Relaxed crystal structures

Ba2PO3N (Pnma), relaxed in r2SCANh:
{"group": "Pnma", "cell": {"a": 7.553, "b": 5.761, "c": 10.272}, "sites": [["Ba", "4c", -0.0027, 0.25, 0.1957], ["Ba", "4c", 0.3413, 0.25, 0.9147], ["P", "4c", 0.2706, 0.25, 0.5778], ["O", "4c", 0.4783, 0.25, 0.5823], ["O", "8d", 0.2111, 0.0327, 0.66], ["N", "4c", 0.1836, 0.25, 0.4383]]}

Ba16TaP7O24N8 (Cm), relaxed in r2SCANh:
{"group": "Cm", "cell": {"a": 15.194, "b": 11.639, "c": 12.847, "beta": 126.24}, "sites": [["Ba", "2a", 0, 0, 0], ["Ba", "2a", 0.0366, 0, 0.7257], ["Ba", "2a", 0.1108, 0, 0.3863], ["Ba", "2a", 0.3058, 0, 0.1024], ["Ba", "2a", 0.5021, 0, 0.0044], ["Ba", "2a", 0.542, 0, 0.738], ["Ba", "2a", 0.6268, 0, 0.3941], ["Ba", "2a", 0.8061, 0, 0.1106], ["Ba", "4b", 0.0105, 0.2432, 0.5057], ["Ba", "4b", 0.192, 0.2539, 0.2219], ["Ba", "4b", 0.2796, 0.2507, 0.8925], ["Ba", "4b", 0.3119, 0.2557, 0.6146], ["Ta", "2a", 0.3395, 0, 0.3899], ["P", "2a", 0.2555, 0, 0.7295], ["P", "2a", 0.7497, 0, 0.7286], ["P", "2a", 0.8328, 0, 0.3856], ["P", "4b", 0.0607, 0.249, 0.8863], ["P", "4b", 0.4808, 0.2505, 0.2282], ["O", "2a", 0.3593, 0, 0.7308], ["O", "2a", 0.4484, 0, 0.3658], ["O", "2a", 0.8503, 0, 0.7227], ["O", "2a", 0.9377, 0, 0.3882], ["O", "4b", 0.1288, 0.3587, 0.9668], ["O", "4b", 0.1315, 0.1425, 0.9695], ["O", "4b", 0.1795, 0.3921, 0.6484], ["O", "4b", 0.186, 0.1075, 0.6469], ["O", "4b", 0.3449, 0.393, 0.4675], ["O", "4b", 0.3466, 0.1336, 0.4748], ["O", "4b", 0.3765, 0.2498, 0.2263], ["O", "4b", 0.4585, 0.2518, 0.8888], ["O", "4b", 0.4674, 0.3597, 0.1465], ["O", "4b", 0.4692, 0.1448, 0.1437], ["N", "2a", 0.2057, 0, 0.2314], ["N", "2a", 0.2781, 0, 0.8665], ["N", "2a", 0.7201, 0, 0.2469], ["N", "2a", 0.7769, 0, 0.868], ["N", "4b", 0.0367, 0.2479, 0.7489], ["N", "4b", 0.0947, 0.2489, 0.3656]]}

Ba16BiP7O24N8 (Cm), relaxed in r2SCANh:
{"group": "Cm", "cell": {"a": 15.231, "b": 11.658, "c": 12.866, "beta": 126.02}, "sites": [["Ba", "2a", 0, 0, 0], ["Ba", "2a", 0.0357, 0, 0.7278], ["Ba", "2a", 0.1306, 0, 0.3946], ["Ba", "2a", 0.3027, 0, 0.1049], ["Ba", "2a", 0.4963, 0, 0.9967], ["Ba", "2a", 0.5371, 0, 0.7249], ["Ba", "2a", 0.607, 0, 0.3822], ["Ba", "2a", 0.8061, 0, 0.0991], ["Ba", "4b", 0.0134, 0.2559, 0.5049], ["Ba", "4b", 0.1884, 0.2415, 0.2144], ["Ba", "4b", 0.2781, 0.2481, 0.8888], ["Ba", "4b", 0.3147, 0.2441, 0.6149], ["Bi", "2a", 0.8353, 0, 0.3809], ["P", "2a", 0.2506, 0, 0.727], ["P", "2a", 0.3331, 0, 0.3828], ["P", "2a", 0.7558, 0, 0.7295], ["P", "4b", 0.0615, 0.2527, 0.8868], ["P", "4b", 0.4791, 0.2518, 0.2253], ["O", "2a", 0.352, 0, 0.7226], ["O", "2a", 0.4363, 0, 0.3831], ["O", "2a", 0.861, 0, 0.7344], ["O", "2a", 0.9635, 0, 0.3775], ["O", "4b", 0.1289, 0.1433, 0.9679], ["O", "4b", 0.1316, 0.3586, 0.9714], ["O", "4b", 0.1822, 0.1082, 0.6473], ["O", "4b", 0.1876, 0.3926, 0.6468], ["O", "4b", 0.3454, 0.1072, 0.4645], ["O", "4b", 0.366, 0.37, 0.498], ["O", "4b", 0.3776, 0.259, 0.2289], ["O", "4b", 0.4585, 0.1428, 0.1405], ["O", "4b", 0.4586, 0.247, 0.8876], ["O", "4b", 0.4687, 0.3568, 0.1408], ["N", "2a", 0.2204, 0, 0.2451], ["N", "2a", 0.2761, 0, 0.8652], ["N", "2a", 0.6845, 0, 0.22], ["N", "2a", 0.7763, 0, 0.8654], ["N", "4b", 0.0396, 0.2549, 0.751], ["N", "4b", 0.0943, 0.2524, 0.3597]]}

Ba3BiSbO8 (R3m), no spin, relaxed in r2SCANh:
{"group": "R3m", "cell": {"a": 6.133, "c": 21.495}, "sites": [["Ba", "3a", 0, 0, 0], ["Ba", "3a", 0, 0, 0.2011], ["Ba", "3a", 0, 0, 0.802], ["Bi", "3a", 0, 0, 0.4075], ["Sb", "3a", 0, 0, 0.5957], ["O", "3a", 0, 0, 0.316], ["O", "3a", 0, 0, 0.6826], ["O", "9b", 0.8235, 0.1765, 0.4369], ["O", "9b", 0.1664, 0.8336, 0.5663]]}

Ba3BiNbO8 (R3m), no spin, relaxed in r2SCANh:
{"group": "R3m", "cell": {"a": 6.131, "c": 21.457}, "sites": [["Ba", "3a", 0, 0, 0], ["Ba", "3a", 0, 0, 0.2019], ["Ba", "3a", 0, 0, 0.8037], ["Bi", "3a", 0, 0, 0.4085], ["Nb", "3a", 0, 0, 0.5968], ["O", "3a", 0, 0, 0.3168], ["O", "3a", 0, 0, 0.6823], ["O", "9b", 0.8234, 0.1766, 0.4377], ["O", "9b", 0.164, 0.836, 0.5676]]}

Ba16SbP7O24N8 (Cm), relaxed in r2SCANh:
{"group": "Cm", "cell": {"a": 15.198, "b": 11.629, "c": 12.838, "beta": 126.09}, "sites": [["Ba", "2a", 0, 0, 0], ["Ba", "2a", 0.036, 0, 0.7274], ["Ba", "2a", 0.1265, 0, 0.3926], ["Ba", "2a", 0.3033, 0, 0.1058], ["Ba", "2a", 0.4979, 0, 0.9977], ["Ba", "2a", 0.5357, 0, 0.7235], ["Ba", "2a", 0.6087, 0, 0.3834], ["Ba", "2a", 0.805, 0, 0.1005], ["Ba", "4b", 0.0108, 0.2551, 0.5038], ["Ba", "4b", 0.1886, 0.2436, 0.2151], ["Ba", "4b", 0.2777, 0.2485, 0.8889], ["Ba", "4b", 0.3124, 0.2452, 0.6128], ["Sb", "2a", 0.8344, 0, 0.3822], ["P", "2a", 0.2503, 0, 0.7268], ["P", "2a", 0.3316, 0, 0.3824], ["P", "2a", 0.7545, 0, 0.7284], ["P", "4b", 0.0602, 0.2518, 0.8849], ["P", "4b", 0.4792, 0.2512, 0.2255], ["O", "2a", 0.3516, 0, 0.7222], ["O", "2a", 0.4358, 0, 0.3839], ["O", "2a", 0.8589, 0, 0.7313], ["O", "2a", 0.9565, 0, 0.3793], ["O", "4b", 0.1285, 0.1425, 0.9662], ["O", "4b", 0.1306, 0.3584, 0.9684], ["O", "4b", 0.1812, 0.1083, 0.6466], ["O", "4b", 0.1856, 0.3924, 0.6457], ["O", "4b", 0.3437, 0.1074, 0.4642], ["O", "4b", 0.3579, 0.3738, 0.4878], ["O", "4b", 0.3764, 0.256, 0.2269], ["O", "4b", 0.4579, 0.2479, 0.8872], ["O", "4b", 0.4614, 0.1423, 0.1415], ["O", "4b", 0.4686, 0.3572, 0.1418], ["N", "2a", 0.2189, 0, 0.2441], ["N", "2a", 0.276, 0, 0.8654], ["N", "2a", 0.6933, 0, 0.2245], ["N", "2a", 0.7762, 0, 0.8651], ["N", "4b", 0.0369, 0.2532, 0.7479], ["N", "4b", 0.0938, 0.2517, 0.3614]]}

Ba16NbP7O24N8 (Cm), relaxed in r2SCANh:
{"group": "Cm", "cell": {"a": 15.191, "b": 11.639, "c": 12.842, "beta": 126.25}, "sites": [["Ba", "2a", 0, 0, 0], ["Ba", "2a", 0.0283, 0, 0.7231], ["Ba", "2a", 0.1086, 0, 0.3733], ["Ba", "2a", 0.3047, 0, 0.1113], ["Ba", "2a", 0.5081, 0, 0.0081], ["Ba", "2a", 0.5367, 0, 0.7163], ["Ba", "2a", 0.6156, 0, 0.3855], ["Ba", "2a", 0.8023, 0, 0.1064], ["Ba", "4b", 0.0017, 0.2555, 0.4962], ["Ba", "4b", 0.1914, 0.2493, 0.2182], ["Ba", "4b", 0.2741, 0.2542, 0.8879], ["Ba", "4b", 0.309, 0.256, 0.6053], ["Nb", "2a", 0.254, 0, 0.7218], ["P", "2a", 0.3254, 0, 0.3821], ["P", "2a", 0.7516, 0, 0.7251], ["P", "2a", 0.8303, 0, 0.3814], ["P", "4b", 0.0572, 0.2493, 0.8825], ["P", "4b", 0.4788, 0.249, 0.2244], ["O", "2a", 0.3869, 0, 0.745], ["O", "2a", 0.432, 0, 0.3881], ["O", "2a", 0.8539, 0, 0.7224], ["O", "2a", 0.933, 0, 0.3804], ["O", "4b", 0.1257, 0.14, 0.9639], ["O", "4b", 0.1302, 0.355, 0.967], ["O", "4b", 0.1762, 0.1344, 0.6378], ["O", "4b", 0.1817, 0.393, 0.6431], ["O", "4b", 0.3354, 0.1079, 0.4624], ["O", "4b", 0.3432, 0.3925, 0.4639], ["O", "4b", 0.3741, 0.2482, 0.2219], ["O", "4b", 0.4551, 0.2501, 0.8851], ["O", "4b", 0.4664, 0.1426, 0.1412], ["O", "4b", 0.4665, 0.3588, 0.144], ["N", "2a", 0.2133, 0, 0.2427], ["N", "2a", 0.2796, 0, 0.8794], ["N", "2a", 0.716, 0, 0.2441], ["N", "2a", 0.7777, 0, 0.8639], ["N", "4b", 0.0332, 0.249, 0.7448], ["N", "4b", 0.0922, 0.2521, 0.3619]]}

Ba16AsP7O24N8 (Cm), relaxed in r2SCANh:
{"group": "Cm", "cell": {"a": 15.139, "b": 11.566, "c": 12.783, "beta": 126.25}, "sites": [["Ba", "2a", 0, 0, 0], ["Ba", "2a", 0.0327, 0, 0.7217], ["Ba", "2a", 0.1197, 0, 0.3905], ["Ba", "2a", 0.3041, 0, 0.1078], ["Ba", "2a", 0.4993, 0, 0.9994], ["Ba", "2a", 0.533, 0, 0.7209], ["Ba", "2a", 0.6141, 0, 0.3888], ["Ba", "2a", 0.8045, 0, 0.105], ["Ba", "4b", 0.0054, 0.2515, 0.5016], ["Ba", "4b", 0.1896, 0.2469, 0.218], ["Ba", "4b", 0.2761, 0.2493, 0.8895], ["Ba", "4b", 0.3086, 0.2478, 0.6103], ["As", "2a", 0.8291, 0, 0.381], ["P", "2a", 0.25, 0, 0.7271], ["P", "2a", 0.3291, 0, 0.3825], ["P", "2a", 0.7515, 0, 0.7275], ["P", "4b", 0.0581, 0.2505, 0.8831], ["P", "4b", 0.4793, 0.2504, 0.2265], ["O", "2a", 0.3515, 0, 0.7225], ["O", "2a", 0.4346, 0, 0.3859], ["O", "2a", 0.8542, 0, 0.7259], ["O", "2a", 0.9449, 0, 0.3864], ["O", "4b", 0.1282, 0.1418, 0.965], ["O", "4b", 0.1287, 0.3586, 0.9653], ["O", "4b", 0.1798, 0.1085, 0.6459], ["O", "4b", 0.1813, 0.3918, 0.6451], ["O", "4b", 0.3406, 0.1081, 0.4644], ["O", "4b", 0.3441, 0.3829, 0.4727], ["O", "4b", 0.3741, 0.2521, 0.2236], ["O", "4b", 0.4563, 0.2493, 0.887], ["O", "4b", 0.4659, 0.1418, 0.1436], ["O", "4b", 0.4685, 0.3582, 0.144], ["N", "2a", 0.2161, 0, 0.2432], ["N", "2a", 0.2762, 0, 0.8664], ["N", "2a", 0.705, 0, 0.2326], ["N", "2a", 0.7761, 0, 0.866], ["N", "4b", 0.0326, 0.2508, 0.7443], ["N", "4b", 0.0929, 0.2506, 0.3649]]}
